Relaxed structures: amorphous Ti61Hf19Nb15Ga5 oxide

A learned potential made each cell by melting and quenching, and DFT then relaxed it at 0 K.

A cell of the glass, with its volume free (GaHf6Nb5O66Ti20), relaxed in r2SCAN+rVV10:
98
Lattice="10.2986 0 0 0 10.2986 0 0 0 10.2986" pbc="T T T"
O 3.999 3.434 0.182
O 7.628 7.065 0.366
O 2.497 9.811 0.363
O 2.565 5.72 0.726
Hf 8.171 9.145 0.777
Nb 7.179 1.915 0.932
O 8.851 3.094 0.863
O 1.126 3.458 0.912
Hf 8.126 5.045 1.03
Ti 4.644 9.944 1.013
O 4.295 7.782 1.149
O 10.221 8.944 1.334
O 0.599 1.124 1.512
O 5.454 1.281 1.611
O 6.478 3.636 1.583
O 9.78 5.769 1.67
Ti 1.588 9.678 1.932
O 6.2 9.068 2.002
Ti 4.586 3.482 2.096
O 7.913 0.536 2.151
O 4.673 5.306 2.206
O 3.163 1.981 2.311
O 1.864 7.851 2.301
Ti 1.444 2.596 2.495
Ti 2.843 6.151 2.559
Hf 5.727 7.125 2.588
O 3.685 9.855 2.604
O 7.28 5.788 2.779
Hf 10.214 7.317 2.801
O 8.419 8.299 2.75
O 2.626 4.188 3.076
O 1.64 0.507 3.669
O 8.307 3.474 3.674
O 1.326 6.012 3.746
Hf 7.364 9.692 3.716
O 4.048 7.128 3.759
O 4.833 2.772 3.911
Nb 3.77 0.988 3.987
O 0.504 3.084 4.101
Ti 7.897 5.118 4.43
O 6.391 7.957 4.359
O 5.578 0.246 4.544
O 0.436 8.647 4.545
O 9.192 6.453 4.609
O 8.248 0.855 4.851
Ti 9.117 2.542 4.993
Nb 1.73 4.572 5.025
O 6.189 5.174 5.11
O 3.236 9.604 5.199
O 2.84 1.857 5.448
Hf 4.706 8.266 5.415
Ti 1.409 10.007 5.487
Ti 5.266 3.738 5.581
O 3.452 4.498 5.575
O 6.667 2.584 5.775
Ti 9.995 7.572 5.932
O 8.769 4.088 6.035
O 1.268 6.188 6.16
Ti 6.61 0.851 6.278
O 0.24 0.97 6.281
O 8.665 8.741 6.326
O 0.923 3.598 6.583
O 4.11 6.94 6.667
O 5.845 9.316 6.827
O 0.807 8.793 7.052
Ti 1.969 2.073 7.192
O 5.207 1.304 7.445
O 6.669 6.732 7.439
O 2.481 0.287 7.458
O 7.948 0.717 7.5
O 5.403 4.062 7.512
O 9.507 6.475 7.577
Ti 9.378 9.956 7.621
Ti 9.533 4.286 7.835
Ti 4.969 5.82 7.811
O 3.221 3.095 8.039
Ga 1.463 6.272 7.977
O 9.359 2.717 8.503
Ti 5.176 9.888 8.485
O 3.124 5.536 8.577
Nb 7.973 6.925 8.676
O 3.85 8.682 8.842
Ti 1.916 9.43 8.828
Ti 4.836 2.499 8.904
O 0.723 4.809 8.889
O 8.698 8.693 9.009
O 0.334 0.135 9.058
O 1.468 2.283 9.157
O 8.252 5.046 9.22
O 1.665 7.611 9.222
O 6.552 2.389 9.529
O 5.21 6.313 9.544
O 4.317 0.856 9.679
Ti 2.322 4.004 9.722
O 6.261 9.575 9.914
Ti 3.531 7.01 9.981
O 8.567 0.783 10.208
Nb 10.182 1.92 10.187

A cell of the glass, with its volume free (Ga2Hf7Nb4O67Ti20), relaxed in r2SCAN+rVV10:
100
Lattice="10.4941 0 0 0 10.4941 0 0 0 10.4941" pbc="T T T"
O 4.4 5.566 0.07
O 4.15 8.004 0.103
O 5.871 3.153 0.16
O 1.252 8.441 0.334
O 3.637 1.899 0.67
O 6.835 6.774 0.682
O 9.561 6.879 0.679
O 8.383 1.684 0.782
O 8.033 4.365 0.925
O 2.283 3.894 0.977
Hf 4.335 3.913 1.226
Ti 10.218 8.764 1.279
O 8.111 9.23 1.397
O 0.431 2.379 1.467
O 5.917 0.441 1.558
Ti 8.177 5.972 1.64
Nb 4.816 7.011 1.632
O 2.922 10.028 1.76
O 0.125 10.422 2.123
O 3.144 6.947 2.344
Ti 9.27 1.909 2.469
O 10.351 5.036 2.526
O 5.21 5.281 2.531
Hf 4.199 0.941 2.632
Ti 1.154 3.834 2.582
Ti 6.939 9.865 2.636
O 5.505 8.446 2.652
O 4.593 2.861 2.984
O 0.664 8.16 2.999
O 8.389 0.559 3.335
O 8.321 3.256 3.282
Ti 1.484 9.931 3.253
O 2.512 4.666 3.503
O 8.127 6.001 3.514
O 2.454 1.083 3.789
O 0.205 2.865 3.919
Hf 1.97 6.735 4.035
O 5.271 0.006 4.107
O 7.668 8.852 4.126
O 2.9 8.763 4.221
Nb 9.331 4.514 4.34
Hf 4.425 4.365 4.454
Ti 4.682 8.866 4.622
O 0.43 10.475 4.764
O 0.326 5.735 4.905
O 5.758 7.383 4.928
Ti 9.094 9.921 4.862
O 3.568 6.126 5.126
Ti 7.589 7.332 5.306
Ti 1.57 1.504 5.566
O 3.822 3.029 5.682
O 9.397 8.189 5.669
O 5.832 5.019 5.918
O 8.543 5.741 5.92
O 8.292 0.409 5.995
O 9.224 3.512 6.031
O 1.492 7.538 6.004
O 1.5 3.189 6.374
O 2.569 0.292 6.458
O 6.564 2.473 6.475
Ga 4.785 6.539 6.52
Ti 10.326 6.76 6.467
O 4.225 8.562 6.491
Hf 7.407 4.198 6.937
Ti 2.266 9.007 6.893
O 7.216 7.662 7.014
O 0.203 1.275 7.084
Ga 3.173 3.579 7.341
O 5.84 10.389 7.304
Ti 7.227 1.088 7.36
O 0.33 5.365 7.631
O 3.594 5.407 7.734
Hf 10.453 3.213 7.804
O 0.701 9.192 7.803
O 8.348 2.864 8.318
O 5.279 7.145 8.347
Ti 5.075 9.148 8.331
O 8.62 0.095 8.428
O 4.308 2.543 8.45
O 9.307 7.13 8.462
Ti 10.479 0.162 8.614
O 3.023 8.441 8.563
O 7.164 5.08 8.723
O 1.868 3.327 8.854
Hf 7.3 7.058 8.982
Ti 3.56 6.524 9.237
O 6.775 1.277 9.381
O 10.414 1.915 9.496
O 6.738 9.02 9.488
Nb 0.018 6.048 9.555
O 4.34 10.342 9.553
Ti 4.95 1.616 9.738
O 1.803 0.408 9.789
O 9.981 4.355 9.794
O 1.849 6.162 9.759
Ti 7.704 3.087 10.152
O 9.735 9.775 10.246
Ti 7.907 10.334 10.195
Nb 1.591 2.277 10.393
Ti 2.759 9.393 10.492

A cell of the glass, with its volume free (Ga2Hf6Nb6O70Ti20), relaxed in r2SCAN+rVV10:
104
Lattice="10.7127 0 0 0 10.7127 0 0 0 10.7127" pbc="T T T"
O 4.826 9.411 0.076
O 10.596 8.28 0.186
O 9.666 2.8 0.288
Nb 3.287 3.117 0.274
O 10.197 0.162 0.451
O 10.055 5.429 0.515
O 7.869 8.648 0.495
O 2.178 1.522 0.739
Ti 9.137 7.109 0.695
Ti 3.422 10.696 0.72
O 4.686 1.706 0.811
O 4.932 6.115 0.783
O 7.545 5.935 0.85
O 7.004 0.445 0.961
Hf 5.916 7.92 1.004
O 2.18 9.523 1.212
O 1.817 6.282 1.382
Hf 8.658 4.02 1.531
O 6.903 2.784 1.709
O 3.38 3.939 1.93
Hf 0.154 9.42 1.94
Ti 3.609 6.067 2.025
O 9.832 7.58 2.369
O 4.051 7.824 2.447
O 4.174 10.624 2.504
Hf 5.96 1.026 2.706
O 9.524 2.607 2.754
O 6.762 7.413 2.853
O 9.401 10.399 2.891
O 10.132 5.031 2.953
Ti 0.643 6.444 2.995
Ti 2.962 9.272 3.147
O 1.388 8.183 3.216
O 1.372 10.661 3.219
O 4.807 5.304 3.358
O 7.751 4.633 3.535
O 2.244 5.482 3.696
Ti 9.213 1.236 3.766
O 6.297 9.95 3.817
Ti 3.592 3.465 3.912
Nb 6.412 5.948 3.919
O 5.221 2.589 3.965
O 7.402 1.467 4.127
O 2.549 2.089 4.112
Ti 9.502 4.748 4.716
Ti 1.549 0.602 4.877
O 0.162 6.54 4.859
O 3.205 9.709 4.906
O 10.557 1.299 5.046
Ti 6.851 3.019 5.225
O 8.671 8.878 5.154
O 5.878 7.305 5.314
Nb 6.853 9.05 5.317
O 8.751 3.191 5.507
O 0.398 4.07 5.501
O 3.397 4.251 5.594
O 6.232 4.791 5.621
Nb 1.863 5.388 5.676
Ga 10.341 8.237 5.658
O 0.876 9.599 5.765
O 8.626 5.849 5.884
O 2.452 7.18 6.054
O 1.617 1.769 6.584
Nb 2.71 8.939 6.724
O 6.393 10.297 6.65
O 6.527 2.31 6.779
Hf 10.379 2.474 6.881
Ga 6.173 6.172 6.946
O 3.476 0.103 7.203
O 8.92 1.115 7.159
O 10.202 7.408 7.301
O 7.257 7.763 7.262
O 1.898 4.954 7.542
Ti 9.064 5.765 7.73
O 4.248 8.456 7.702
Ti 7.277 0.901 7.764
O 9.889 4.222 7.908
O 4.776 5.661 8.012
Ti 2.35 1.249 8.181
O 1.491 9.13 8.214
O 7.291 5.318 8.281
Ti 3.43 4.586 8.379
O 0.531 1.652 8.798
O 3.224 2.726 8.812
Hf 4.832 10.073 8.765
Ti 7.67 8.221 8.932
O 5.643 1.302 9.002
Ti 0.081 8.204 8.957
O 9.253 9.454 9.046
O 6.889 9.908 9.071
O 1.013 6.612 9.275
O 9.036 6.934 9.383
O 3.131 0.129 9.588
O 8.071 1.351 9.582
O 6.265 7.265 9.775
Ti 6.397 5.288 10.028
O 3.029 5.014 10.101
O 5.175 3.774 10.186
O 7.585 3.842 10.287
Ti 8.454 10.479 10.515
Ti 0.327 1.857 10.645
Nb 6.514 2.216 10.553
Ti 1.094 5.448 10.579
O 1.316 3.554 10.708

A cell of the glass, with its volume free (GaHf6Nb5O66Ti20), relaxed in r2SCAN+rVV10:
98
Lattice="10.3924 0 0 0 10.3924 0 0 0 10.3924" pbc="T T T"
O 7.968 8.113 0.135
Ti 0.064 4.042 0.156
O 8.943 0.093 0.287
O 2.796 0.28 0.506
O 1.054 2.401 0.529
Nb 9.871 8.714 0.471
O 6.184 3.202 0.587
O 1.053 5.411 0.725
Ti 2.91 2.091 0.936
O 1.409 7.941 1.017
O 5.909 6.578 1.283
O 4.002 8.593 1.495
O 3.954 3.928 1.596
Nb 7.782 6.417 1.572
Nb 9.672 1.511 1.745
O 9.685 7.138 1.65
O 9.622 3.633 1.875
Ga 2.179 9.455 1.85
O 0.273 10.1 1.887
O 4.737 1.113 2.021
Ti 6.193 2.107 2.082
O 7.895 1.387 2.262
Ti 4.612 7.078 2.498
O 7.379 4.901 2.603
O 2.932 6.236 2.555
Ti 0.961 6.504 2.615
O 2.596 2.407 2.753
Ti 3.144 4.362 3.21
O 1.321 4.623 3.238
O 7.854 7.457 3.17
O 10.303 1.944 3.5
O 2.628 10.146 3.463
O 1.256 7.94 3.599
O 5.783 2.8 3.708
O 4.897 5.356 3.721
Ti 9.981 3.806 3.758
O 5.42 7.994 3.765
O 9.809 5.878 3.855
Hf 3.82 1.309 4.073
Ti 6.443 4.537 4.197
O 8.308 3.638 4.65
O 5.208 0.102 4.841
O 3.489 3.328 4.851
Nb 8.674 7.056 4.854
Hf 1.524 9.365 5.051
O 3.464 8.427 5.425
O 9.885 8.409 5.366
O 7.455 8.64 5.43
Ti 5.524 8.843 5.366
O 0.394 3.798 5.541
O 7.191 5.975 5.47
O 2.479 0.874 5.591
O 7.743 0.972 5.621
O 2.246 5.946 5.649
O 0.023 0.292 5.678
O 6.005 3.963 6.125
Ti 8.694 9.928 6.083
Hf 0.988 1.998 6.33
Hf 7.803 2.776 6.407
Ti 3.968 3.545 6.604
O 9.838 6.143 6.707
Nb 3.256 7.062 6.746
O 5.238 7.318 6.716
Ti 1.012 5.054 6.891
O 4.636 1.954 7.026
O 1.809 8.76 7.063
O 2.194 3.526 7.233
O 4.253 5.295 7.247
Ti 6.201 5.666 7.242
O 9.521 2.205 7.323
O 6.122 9.694 7.356
O 7.955 4.531 7.716
O 8.663 9.833 7.95
O 1.935 6.325 8.049
Ti 5.533 0.774 8.142
O 1.243 1.108 8.149
O 7.525 7.024 8.072
O 6.992 2.045 8.283
Ti 9.165 6.097 8.441
Ti 2.106 9.842 8.483
O 3.863 0.031 8.63
O 0.103 4.602 8.692
Hf 9.713 0.881 8.91
Ti 6.916 8.666 8.97
O 5.894 4.878 9.051
O 10.246 7.26 9.408
O 2.882 8.325 9.397
Hf 7.473 3.615 9.511
O 5.396 7.942 9.457
O 0.549 9.668 9.536
O 3.665 2.86 9.738
Ti 1.924 6.741 9.905
O 6.042 10.296 9.867
O 9.1 2.488 10.125
O 3.442 5.813 10.137
Ti 4.405 9.332 10.223
Ti 4.507 4.354 10.271
O 8.559 5.225 10.357

A cell of the glass, with its volume free (Ga2Hf6Nb4O65Ti20), relaxed in r2SCAN+rVV10:
97
Lattice="10.4742 0 0 0 10.4742 0 0 0 10.4742" pbc="T T T"
Ti 5.266 0.095 0.023
Nb 7.047 2.864 0.23
O 8.428 4.709 0.256
O 9.087 10.345 0.336
O 1.023 1.256 0.435
O 3.236 3.661 0.491
O 2.863 6.315 0.725
O 6.573 6.797 0.756
Ti 1.349 7.456 0.772
O 6.741 9.482 0.836
Ti 1.566 2.862 1.033
O 5.912 4.229 1.013
O 5.624 1.789 1.169
Ti 8.547 6.381 1.244
Nb 4.799 6.063 1.262
Ti 9.661 1.189 1.411
O 10.349 6.806 1.466
O 4.324 10.094 1.721
O 8.035 2.226 1.82
O 0.068 3 2.094
Hf 4.412 3.096 2.092
O 4.745 7.643 2.319
O 2.035 7.967 2.529
O 2.61 2.363 2.687
O 8.005 7.709 2.652
Hf 6.342 8.934 2.74
O 9.909 0.207 2.81
O 4.342 5.019 2.815
O 8.841 5.279 2.85
Ti 3.319 9.288 2.936
O 1.097 5.3 3.26
O 6.864 0.263 3.369
Ti 7.183 1.944 3.646
Ti 10.111 4.166 3.56
O 1.95 10.296 3.705
O 5.64 2.994 3.779
Ti 1.445 6.858 4.061
O 8.972 2.521 4.218
O 4.618 9.34 4.228
O 6.691 5.619 4.266
O 10.366 7.878 4.29
Ga 0.015 9.732 4.273
Ti 1.838 1.695 4.355
Hf 8.363 6.723 4.426
O 6.746 8.157 4.766
Ti 5.443 4.579 4.896
O 0.876 3.304 4.97
O 3.146 7.25 4.999
O 9.439 5.094 5.218
O 0.413 0.77 5.372
O 3.148 1.717 5.446
O 8.797 9.983 5.414
O 7.134 1.827 5.542
O 3.603 4.266 5.509
Ti 5.042 8.098 5.553
O 1.204 6.032 5.779
Nb 9.147 1.517 5.889
Ti 2.982 5.818 6.339
O 5.057 6.265 6.319
Ti 0.21 4.401 6.448
O 8.388 7.446 6.423
O 6.227 3.955 6.451
Ti 7.596 9.138 6.55
O 5.727 9.148 6.801
Ti 3.311 2.826 6.997
O 9.736 2.809 7.066
O 7.943 0.858 7.406
O 4.835 1.79 7.407
Ti 6.514 2.22 7.426
O 1.807 4.44 7.455
O 0.221 8.142 7.525
O 2.521 9.664 7.843
O 9.633 5.133 8.024
O 3.006 6.753 7.975
O 2.122 1.976 8.066
O 4.032 4.197 8.115
Hf 5.791 5.281 8.092
Hf 9.194 7.085 8.323
Ti 1.727 8.058 8.411
O 8.051 9.099 8.447
O 10.47 0.349 8.516
O 7.054 6.729 8.539
O 6.785 3.62 8.812
Nb 1.958 0.419 9.108
Ti 8.833 0.411 9.114
Hf 2.638 5.109 9.429
O 5.274 9.022 9.442
O 6.627 1.219 9.53
Ga 9.664 4.005 9.514
O 1.001 6.588 9.513
O 4.709 5.795 9.768
O 8.949 2.305 9.876
Ti 6.81 8.155 9.878
O 3.599 0.729 9.973
O 0.943 3.986 10.104
O 1.597 8.989 10.142
O 8.767 7.53 10.23

A cell of the glass, with its volume free (Ga2Hf6Nb6O70Ti20), relaxed in r2SCAN+rVV10:
104
Lattice="10.4661 0 0 0 10.4661 0 0 0 10.4661" pbc="T T T"
Ga 8.369 0.727 0.012
Ti 8.368 8.043 0.046
Hf 0.863 2.7 0.135
O 0.233 4.62 0.379
O 9.143 6.382 0.425
Ti 0.67 6.605 0.797
O 9.64 1.68 0.874
O 8.022 3.705 0.919
O 6.757 7.507 0.898
O 5.863 5.109 1.03
Ti 3.453 9.169 0.95
O 8.238 9.62 1.01
O 2.63 2.435 1.1
O 4.682 0.072 1.38
O 2.061 7.847 1.607
O 5.558 2.772 1.803
O 4.411 7.74 1.831
O 2.034 10.308 1.813
O 0.582 2.728 2.303
O 2.061 5.482 2.332
Ti 9.025 2.782 2.379
O 7.629 1.166 2.491
Ti 5.627 0.912 2.627
Ti 2.253 1.537 2.603
O 10.462 7.296 2.557
Nb 6.002 4.355 2.944
O 9.628 4.574 2.91
Hf 6.188 7.534 2.93
Ti 1.044 8.877 2.945
O 10.072 10.047 2.964
Ti 3.17 6.854 3.099
Ti 8.341 9.939 3.08
O 4.796 5.834 3.189
O 7.283 5.789 3.283
O 6.171 9.633 3.33
O 3.97 1.559 3.405
Ti 1.052 4.357 3.359
O 8.134 8.096 3.438
O 7.459 3.295 3.623
O 2.693 8.596 3.841
Hf 9.196 6.347 3.899
O 1.633 0.608 4.275
O 9.55 2.155 4.295
O 1.981 3.067 4.312
O 5.098 3.766 4.722
O 0.518 5.548 4.653
O 5.99 1.266 4.778
O 5.304 7.794 4.814
O 3.075 6.296 4.924
O 8.103 0.029 5.006
O 0.549 8.288 4.968
Ti 7.787 2.02 5.084
Ti 4.033 1.768 5.296
Ti 0.644 2.011 5.407
Hf 6.033 9.641 5.544
O 4.017 10.419 5.596
Hf 1.906 9.694 5.727
Ga 1.399 6.752 5.77
O 8.818 6.216 5.889
O 7.447 3.673 6.161
O 0.204 0.419 6.26
Ti 4.382 6.901 6.287
O 7.707 8.458 6.293
O 0.109 3.406 6.519
Ti 5.617 4.083 6.456
O 6.161 6.004 6.514
O 2.519 1.899 6.557
O 2.792 8.019 6.653
O 8.563 1.722 6.849
O 5.016 2.35 6.916
O 3.965 4.943 7.013
Hf 8.863 10.066 7.01
O 5.183 8.518 7.139
Nb 7.742 6.788 7.289
O 6.759 0.13 7.36
Ti 9.054 3.484 7.422
O 1.35 5.847 7.364
O 0.037 8.762 7.587
O 2.233 10.121 7.741
O 8.717 5.267 8.285
Ti 3.742 8.876 8.307
Ti 5.877 1.325 8.391
Ti 2.832 1.543 8.37
O 4.355 0.26 8.491
Nb 2.622 5.217 8.517
O 3.937 6.889 8.498
O 6.511 3.483 8.727
O 8.172 8.178 8.73
O 2.067 3.409 8.903
O 9.374 0.111 9.006
O 6.527 6.322 9.014
O 9.595 3.084 9.147
Nb 0.668 9.604 9.095
O 1.369 1.048 9.469
O 4.303 2.328 9.515
O 2.42 9.044 9.845
O 4.242 4.883 9.866
O 6.715 1.327 10.029
O 1.887 6.255 9.977
O 4.753 8.573 9.996
Ti 8.965 4.643 10.132
Nb 5.246 6.656 10.177
Nb 5.542 3.45 10.334
O 10.458 8.37 10.419
